Relaxed structures: amorphous Hf68La32 oxynitride with 34% N

A learned potential made each cell by melting and quenching, and DFT then relaxed it at 0 K.

A cell of the glass, with its volume free (Hf26La12N20O40), relaxed in r2SCAN+rVV10:
98
Lattice="11.2281 0 0 0 11.2281 0 0 0 11.2281" pbc="T T T"
Hf 9.739 4.455 0.058
O 0.698 8.827 0.07
Hf 4.854 2.27 0.177
O 0.192 5.536 0.242
O 0.072 2.723 0.382
N 8.032 5.644 0.547
O 2.636 6.544 0.735
La 9.874 10.202 0.724
Hf 2.526 8.538 0.875
O 3.032 2.963 0.991
O 7.544 9.207 0.953
Hf 1.602 1.432 1.345
O 9.997 7.751 1.276
N 8.509 1.094 1.451
N 5.447 4.473 1.493
Hf 4.593 6.359 1.626
O 4.583 8.503 1.593
O 5.649 1.198 1.739
Hf 8.092 7.564 1.802
O 9.451 3.917 2.017
N 0.076 0.231 2.204
La 1.092 4.93 2.424
Hf 10.108 1.966 2.476
Hf 7.505 4.631 2.538
O 2.924 0.658 2.635
O 6.4 6.619 2.717
O 0.887 2.71 2.957
N 2.228 8.864 2.997
Hf 7.15 1.231 3.203
O 3.32 5.789 3.246
La 4.323 3.181 3.324
La 4.61 10.305 3.318
La 11.136 8.506 3.537
N 6.739 3.193 3.741
O 11.035 6.184 3.657
N 8.606 8.12 3.743
O 7.11 10.618 4.101
N 9.052 1.715 4.18
La 1.336 0.206 4.338
O 5.198 1.199 4.344
N 8.28 5.401 4.295
Hf 2.972 7.519 4.336
Hf 6.545 6.952 4.772
N 4.804 8.237 4.868
Hf 8.405 9.518 5.17
O 10.349 10.388 5.193
Hf 9.926 6.153 5.392
O 3.206 3.165 5.467
N 1.353 7.625 5.515
O 3.24 10.94 5.47
Hf 7.465 3.941 5.621
O 0.434 1.892 5.821
Hf 9.762 1.218 5.926
N 5.991 5.371 5.871
Hf 4.3 1.283 6.139
O 7.062 8.369 6.235
O 9.648 7.892 6.425
N 0.188 5.009 6.579
O 6.015 2.507 6.719
Hf 1.534 3.206 6.77
O 8.734 5.266 6.846
Hf 5.114 9.123 6.838
O 8.471 10.98 6.859
N 8.732 2.551 7.095
N 5.381 11.11 7.248
Hf 1.323 6.686 7.284
Hf 7.068 0.981 7.649
La 4.759 4.367 7.625
O 3.301 8.676 7.622
O 3.075 2.039 7.7
Hf 9.946 4.094 8.033
La 10.386 9.712 8.08
O 0.605 0.229 8.171
N 2.874 5.794 8.342
La 7.834 7.059 8.261
N 0.606 3.265 8.645
N 5.764 8.309 8.667
O 6.653 5.167 8.814
O 0.489 7.754 8.755
La 2.871 10.973 8.872
Hf 3.969 7.552 9.231
O 9.812 5.62 9.453
O 6.98 0.496 9.551
Hf 0.036 1.524 9.695
O 9.279 8.425 9.774
O 9.369 3.026 9.877
N 9.726 0.224 10.003
O 4.462 3.784 10.003
La 2.198 4.379 10.244
O 4.41 0.645 10.448
N 3.481 9.122 10.389
Hf 10.761 7.331 10.523
O 1.59 0.729 10.677
Hf 8.251 1.516 10.703
La 5.779 9.855 10.745
Hf 6.304 4.906 10.761
O 5.066 6.54 10.844
O 6.767 2.903 10.876

A cell of the glass, with its volume free (Hf26La13N21O40), relaxed in r2SCAN+rVV10:
100
Lattice="11.2809 0 0 0 11.2809 0 0 0 11.2809" pbc="T T T"
N 10.537 6.219 0.072
N 9.923 0.604 0.376
Hf 4.545 0.781 0.404
O 1.904 7.026 0.356
O 2.024 9.953 0.36
Hf 9.111 4.706 0.544
La 6.384 8.985 0.496
N 10.813 9.307 0.464
Hf 2.146 2.68 0.894
N 10.848 3.595 1.044
O 7.947 6.42 0.984
O 4.722 7.553 1.038
Hf 0.485 11.151 1.019
Hf 0.812 5.345 1.084
Hf 9.446 7.885 1.232
La 7.843 0.93 1.405
O 5.642 10.991 1.809
N 3.206 1.12 2.121
O 8.117 3.725 2.061
La 6.112 5.376 2.065
O 8.391 9.504 2.058
La 2.828 8.036 2.259
O 0.307 0.577 2.944
N 1.883 3.487 2.886
O 1.253 6.189 2.948
O 4.055 5.837 3.009
O 10.082 7.527 3.142
La 10.181 3.021 3.289
O 8.713 1.235 3.526
Hf 4.44 11.175 3.508
Hf 1.799 1.595 3.844
O 6.734 6.748 3.793
O 0.907 9.002 3.868
O 3.93 9.329 3.923
La 9.89 10.039 3.887
Hf 2.626 5.036 4.04
Hf 0.325 7.135 4.598
O 10.309 5.087 4.657
O 2.658 7.263 4.799
O 5.762 0.091 4.945
N 2.954 0.373 4.951
La 5.081 7.463 5.109
La 8.4 6.314 5.249
O 0.524 2.428 5.263
La 7.379 1.812 5.392
Hf 2.178 9.525 5.529
O 1.303 5.231 5.667
O 9.971 8.149 5.694
O 3.977 5.176 5.755
O 8.797 11.022 5.79
O 4.975 2.471 5.874
O 7.111 4.387 6.1
O 0.399 10.349 6.215
Hf 10.926 4.088 6.412
N 9.313 2.778 6.459
Hf 4.229 0.636 6.601
N 1.199 7.867 6.585
N 6.986 7.902 6.628
Hf 7.593 9.788 6.815
Hf 5.287 4.105 6.933
Hf 2.512 6.355 6.953
La 10.725 0.996 7.089
N 3.306 10.124 7.165
Hf 10.925 8.776 7.42
O 4.182 7.333 7.47
N 9.684 5.4 7.6
N 5.994 10.713 7.642
O 2.992 1.63 7.961
Hf 8.246 3.737 8.036
O 8.944 9.425 8.232
N 6.547 2.411 8.273
Hf 4.648 9.142 8.426
N 0.279 3.251 8.477
N 4.077 4.309 8.624
O 1.644 5.518 8.565
O 6.69 4.992 8.66
La 7.791 7.1 8.896
O 11.054 7.466 9.04
O 9.561 0.939 9.082
Hf 2.33 3.389 9.13
O 0.158 10.042 9.109
Hf 10.929 5.344 9.233
Hf 6.463 0.573 9.338
La 2.327 11.105 9.348
O 2.787 8.586 9.476
O 5.781 7.959 9.689
Hf 5.541 3.479 9.909
N 9.174 3.898 9.976
N 4.717 10.799 10.076
Hf 9.537 10.271 10.223
La 3.863 6.415 10.277
Hf 10.522 2.208 10.402
Hf 0.958 8.387 10.505
O 7.617 10.838 10.579
O 3.62 2.371 10.651
O 8.516 8.472 10.69
N 1.116 1.382 10.954
N 2.012 4.392 11.017
N 6.166 1.835 11.118
O 5.456 4.94 11.209

A cell of the glass, with its volume free (Hf26La12N20O40), relaxed in r2SCAN+rVV10:
98
Lattice="11.2874 0 0 0 11.2874 0 0 0 11.2874" pbc="T T T"
Hf 8.298 2.701 0.033
Hf 5.077 3.122 0.068
O 2.43 6.407 0.081
Hf 4.351 7.023 0.117
Hf 9.546 10.95 0.259
N 5.37 5.272 0.388
Hf 3.503 10.881 0.394
La 0.957 8.176 0.879
O 7.62 10.54 1.187
O 9.497 1.421 1.27
O 6.63 2.823 1.312
N 3.484 3.224 1.291
Hf 1.808 4.609 1.262
N 9.172 4.147 1.427
O 0.152 5.965 1.383
O 1.859 10.375 1.442
O 10.401 9.672 1.512
O 7.76 6.649 1.679
N 0.826 2.906 2.087
O 4.697 10.673 2.106
N 4.058 7.427 2.164
La 6.483 0.927 2.594
La 8.441 8.759 2.66
Hf 10.157 2.739 2.795
La 5.104 4.905 2.786
Hf 8.59 5.429 3.163
Hf 4.731 9.036 3.16
Hf 2.544 2.633 3.252
N 2.52 4.931 3.303
O 0.853 8.033 3.296
La 0.765 10.463 3.53
O 8.278 2.081 3.644
Hf 2.55 6.957 3.662
O 4.751 2.621 3.886
O 2.405 0.735 3.985
O 6.49 8.834 3.993
O 10.089 4.368 4.074
O 6.966 5.006 4.13
O 3.114 9.027 4.242
N 9.03 7.082 4.321
O 9.355 10.633 4.328
O 10.67 1.692 4.676
O 4.368 6.274 4.722
O 6.524 0.5 5.017
N 2.051 3.023 5.34
Hf 8.689 1.141 5.363
La 10.922 6.071 5.464
Hf 5.661 2.343 5.691
Hf 3.074 4.824 5.717
N 1.992 6.706 5.782
La 6.448 6.803 5.752
La 9.31 9.052 6.008
Hf 2.608 1 6.054
O 1.739 10.364 6.147
Hf 0.155 2.642 6.332
Hf 2.8 8.598 6.253
O 7.496 2.676 6.38
O 4.936 4.16 6.358
N 4.777 8.749 6.663
Hf 6.108 10.354 6.708
N 4.516 1.019 6.847
O 7.339 8.667 6.887
O 8.081 11.098 6.926
O 10.871 4.358 7.141
O 9.776 1.726 7.262
O 10.028 7.168 7.397
N 1.304 1.495 7.563
O 2.897 4.706 7.729
O 6.719 5.502 7.798
O 10.31 9.859 7.933
La 8.602 4.108 8.116
N 2.57 8.553 8.285
Hf 4.904 4.819 8.387
Hf 9.19 0.191 8.597
La 1.167 10.351 8.642
N 5.646 10.468 8.738
Hf 4.524 8.552 8.77
La 1.804 6.347 8.914
Hf 4.464 0.966 9.068
N 4.243 6.548 9.208
Hf 9.68 8.06 9.198
O 4.599 3.039 9.343
La 0.966 2.255 9.851
O 0.205 8.202 9.936
O 10.803 0.358 10.042
N 2.724 0.477 9.951
N 8.666 9.731 9.999
N 8.016 0.973 10.131
O 9.869 3.324 10.102
O 7.196 4.047 10.195
N 9.149 6.291 10.183
Hf 6.769 10.618 10.52
O 0.957 4.443 10.583
O 6.246 7.82 10.694
O 3.879 9.121 10.848
N 5.256 0.829 11.047
Hf 7.237 6.117 11.094
Hf 10.331 5.022 11.264

A cell of the glass, with its volume free (Hf26La13N21O40), relaxed in r2SCAN+rVV10:
100
Lattice="11.3295 0 0 0 11.3295 0 0 0 11.3295" pbc="T T T"
N 9.525 8.575 0.056
La 2.768 0.498 0.249
O 10.6 3.833 0.4
O 6.231 5.639 0.396
Hf 4.559 4.311 0.522
N 6.566 8.389 0.577
Hf 10.128 1.853 0.655
O 8.111 2.229 0.738
O 0.819 1.802 0.753
O 3.045 3.027 0.916
Hf 7.618 4.19 0.925
La 10.577 6.292 0.899
Hf 0.084 9.605 0.863
O 1.45 5.391 1.044
Hf 8.14 9.614 1.104
O 4.47 10.466 1.057
O 9.86 11.127 1.26
N 3.748 6.494 1.425
O 1.601 10.505 1.738
N 5.928 3.449 1.907
Hf 5.638 7.156 1.923
La 5.915 1.017 1.981
O 8.758 5.255 2.124
O 0.124 8.063 2.385
O 10.368 2.135 2.779
O 3.648 0.874 2.869
La 1.779 2.369 2.984
Hf 2.404 5.671 2.995
O 8.426 8.122 2.987
La 3.013 9.27 3.051
N 7.612 10.966 3.065
O 6.314 5.858 3.315
Hf 9.514 0.451 3.444
N 5.29 8.49 3.446
N 3.635 4.266 3.722
O 0.88 4.516 3.717
O 10.854 10.411 3.704
Hf 5.711 3.952 3.926
Hf 8.238 5.978 4.039
Hf 10.372 8.408 4.067
Hf 7.043 9.278 4.113
O 5.682 1.918 4.341
O 2.56 7.087 4.373
O 10.185 6.41 4.601
Hf 3.861 0.758 4.932
N 7.969 4.115 4.919
O 2.749 10.429 4.937
La 10.501 3.607 5.153
O 9.679 1.276 5.28
N 2.347 2.013 5.286
O 8.919 9.268 5.341
O 0.282 8.679 5.585
Hf 3.149 3.943 5.825
N 7.42 6.809 5.794
O 5.274 4.653 5.853
La 4.799 7.193 5.87
La 0.546 10.96 5.927
N 6.292 9.356 6.027
La 7.22 1.481 6.127
La 1.005 6.699 6.356
N 4.818 0.68 6.75
O 1.114 4.167 6.656
Hf 7.57 4.874 6.85
Hf 7.951 8.428 6.838
O 3.018 5.781 6.95
O 9.503 4.474 7.435
O 3.947 8.899 7.446
Hf 5.524 10.304 7.645
N 3.76 3.263 7.689
O 7.297 0.051 7.945
N 6.928 3.128 7.876
N 1.894 11.26 7.859
O 10.545 10.805 7.975
Hf 3.393 1.242 8.175
O 6.243 5.848 8.242
O 8.969 7.494 8.301
O 1.362 8.059 8.303
Hf 2.09 4.288 8.527
Hf 5.299 4.123 8.681
Hf 2.663 9.497 8.797
O 6.417 8.963 9.028
Hf 0.32 0.686 9.143
La 10.675 8.764 9.177
Hf 9.994 4.036 9.385
N 1.837 2.353 9.493
N 4.271 11.095 9.462
N 0.454 4.977 9.643
La 7.462 1.456 9.704
N 9.986 1.971 9.809
La 7.377 7.049 10.042
N 3.407 5.04 10.102
O 3.634 8.442 10.398
N 0.802 10.539 10.41
O 5.636 3.193 10.467
O 8.552 4.922 10.473
Hf 5.366 9.707 10.777
Hf 2.61 6.772 11.037
Hf 1.296 3.626 11.207
O 0.891 7.872 11.196
O 7.014 10.973 11.311

A cell of the glass, with its volume free (Hf28La12N22O41), relaxed in r2SCAN+rVV10:
103
Lattice="11.3514 0 0 0 11.3514 0 0 0 11.3514" pbc="T T T"
La 10.28 4.741 0.137
O 5.349 0.692 0.51
O 10.438 7.301 0.593
O 4.068 9.38 0.732
Hf 3.316 1.619 0.751
O 6.56 4.034 0.807
Hf 7.012 6.161 0.795
Hf 8.528 9.481 0.795
O 2.463 6.622 1.131
La 7.753 1.808 1.163
O 1.47 2.393 1.193
N 3.878 3.583 1.207
Hf 2.095 4.549 1.65
O 8.643 5.355 1.729
O 5.214 6.222 1.658
N 7.636 7.879 1.683
La 0.583 8.703 1.829
O 9.809 1.071 1.933
Hf 3.937 7.77 1.922
O 7.201 10.653 1.912
Hf 5.169 10.561 1.981
O 0.16 4.379 2.368
N 9.539 9.358 2.635
N 3.86 0.607 2.737
O 5.475 8.618 2.927
Hf 9.269 6.895 2.977
O 0.596 10.869 3.019
La 0.151 2.12 3.16
La 5.31 4.327 3.166
O 11.271 7.082 3.228
O 6.755 2.086 3.373
N 2.875 8.841 3.404
Hf 7.397 9.264 3.553
N 2.562 4.922 3.811
Hf 2.404 10.91 3.82
Hf 10.105 10.659 4.124
Hf 0.254 5.324 4.266
Hf 5.32 1.173 4.38
N 9.555 5.316 4.431
N 5.752 10.481 4.39
O 1.834 1.339 4.598
N 8.125 7.673 4.607
O 4.322 2.875 4.725
Hf 4.424 8.808 4.916
O 10.238 1.143 4.958
La 8.793 3.209 4.998
N 5.109 6.771 5.066
N 8.333 10.335 5.239
N 6.738 4.257 5.315
Hf 2.44 3.069 5.496
N 0.391 3.562 5.479
O 10.891 9.418 5.485
Hf 3.098 6.03 5.563
Hf 7.079 6.179 5.67
O 2.865 10.385 5.705
O 1.015 6.438 5.878
Hf 9.104 8.609 6.262
N 5.421 1.023 6.5
O 3.241 7.822 6.571
Hf 6.713 10.686 6.555
O 5.058 9.581 6.767
N 3.229 4.525 6.899
La 0.026 1.521 7.04
O 8.976 6.652 6.971
La 1.164 8.633 7.016
La 5.56 3.484 7.095
N 2.612 1.84 7.26
Hf 3.643 0.025 7.354
N 9.303 3.125 7.399
La 10.882 5.081 7.509
O 6.543 6.027 7.629
N 7.618 8.979 7.736
La 4.977 7.72 8.208
O 10.293 8.965 8.226
O 7.436 0.366 8.278
O 2.005 10.375 8.404
O 0.701 3.319 8.736
Hf 2.66 3.374 8.693
Hf 8.04 6.994 8.801
O 10.01 0.568 8.853
O 0.852 6.871 8.928
Hf 8.586 2.147 8.976
Hf 8.745 10.262 9.122
N 4.543 10.711 9.174
O 6.571 2.686 9.443
O 9.712 6.145 9.539
N 3.698 5.09 9.689
Hf 5.775 0.733 9.868
O 3.554 7.983 9.879
N 3.979 2.231 10.081
Hf 10.767 8.016 10.106
O 6.698 6.372 10.206
O 8.529 8.455 10.225
Hf 2.882 9.917 10.198
Hf 2.281 6.445 10.339
O 7.661 11.085 10.716
N 9.403 2.595 10.791
Hf 4.963 3.923 10.808
O 1.258 8.61 10.828
O 10.255 10.022 10.948
La 11.118 0.922 11.117
O 1.197 4.9 11.16
O 2.134 0.065 11.329

A cell of the glass, with its volume free (Hf26La12N20O40), relaxed in r2SCAN+rVV10:
98
Lattice="11.1719 0 0 0 11.1719 0 0 0 11.1719" pbc="T T T"
O 2.333 2.838 0.35
O 10.017 2.859 0.411
N 3.554 5.902 0.411
O 7.806 4.31 0.591
O 10.305 5.309 0.613
O 0.76 7.419 0.63
O 10.703 0.128 1.008
La 1.646 5.005 1.128
La 4.951 9.876 1.057
Hf 9.984 7.234 1.215
O 2.291 0.124 1.298
La 5.831 5.533 1.278
O 7.924 7.132 1.367
La 8.721 10.482 1.457
Hf 3.548 1.792 1.657
O 5.13 3.131 1.659
O 7.582 1.519 1.901
Hf 9.166 4.196 2.141
La 1.378 9.191 2.093
O 10.077 8.671 2.585
N 4.938 0.544 2.773
O 3.665 9.137 2.828
La 0.233 1.288 2.987
O 10.112 5.924 3.067
Hf 6.209 2.182 3.203
O 9.436 0.041 3.525
N 2.568 1.883 3.461
O 5.564 6.709 3.497
N 10.002 3.067 3.556
N 7.495 4.383 3.586
O 1.743 4.682 3.588
La 8.351 7.372 4.009
N 1.617 7.557 4.216
N 1.405 10.53 4.217
Hf 3.497 11.044 4.178
Hf 3.71 7.673 4.316
N 4.876 3.436 4.722
Hf 0.401 5.959 4.664
Hf 2.723 3.336 4.777
Hf 5.902 5.254 4.918
N 7.103 1.62 5.006
Hf 8.743 3.424 5.071
Hf 8.533 0.206 5.203
O 7.802 9.359 5.323
Hf 0.799 9.074 5.468
N 3.985 9.269 5.55
N 10.208 7.453 5.63
N 4.283 6.295 5.769
N 3.991 0.912 5.967
O 10.144 4.687 6.059
O 10.391 10.336 6.117
O 9.558 1.784 6.17
O 1.377 2.653 6.179
Hf 5.56 2.22 6.338
O 1.598 5.328 6.254
N 7.42 6.195 6.276
O 7.365 3.516 6.845
La 5.801 8.02 6.929
Hf 9.01 9.141 6.991
O 1.655 9.682 7.219
Hf 3.593 10.52 7.209
La 0.6 0.778 7.253
Hf 9.364 6.223 7.262
O 8.257 11.087 7.37
O 4.749 3.89 7.491
Hf 3.374 5.644 7.496
Hf 0.485 4.074 7.577
Hf 8.501 1.962 7.998
O 10.108 7.975 8.13
O 6.309 1.441 8.273
O 5.121 9.979 8.313
Hf 6.448 4.816 8.448
N 7.557 8.783 8.468
O 2.816 0.754 8.588
O 2.203 4.225 8.576
N 5.063 6.415 8.561
N 10.551 2.485 8.687
N 10.601 5.371 8.73
O 2.449 7.032 8.681
Hf 6.945 10.672 8.998
O 7.957 3.472 9.244
O 8.016 6.045 9.358
La 3.708 2.865 9.533
La 0.663 8.257 9.506
O 0.576 10.953 9.689
N 8.558 0.764 9.892
O 5.592 4.083 10.103
Hf 9.501 4.394 10.14
Hf 3.915 7.251 10.169
Hf 7.603 7.861 10.323
Hf 10.408 1.239 10.44
Hf 2.488 11.064 10.448
N 3.018 9.178 10.644
O 9.483 8.462 10.859
O 6.955 9.938 10.92
O 4.37 0.844 10.989
La 6.843 2.276 11.034
O 5.707 7.656 11.1
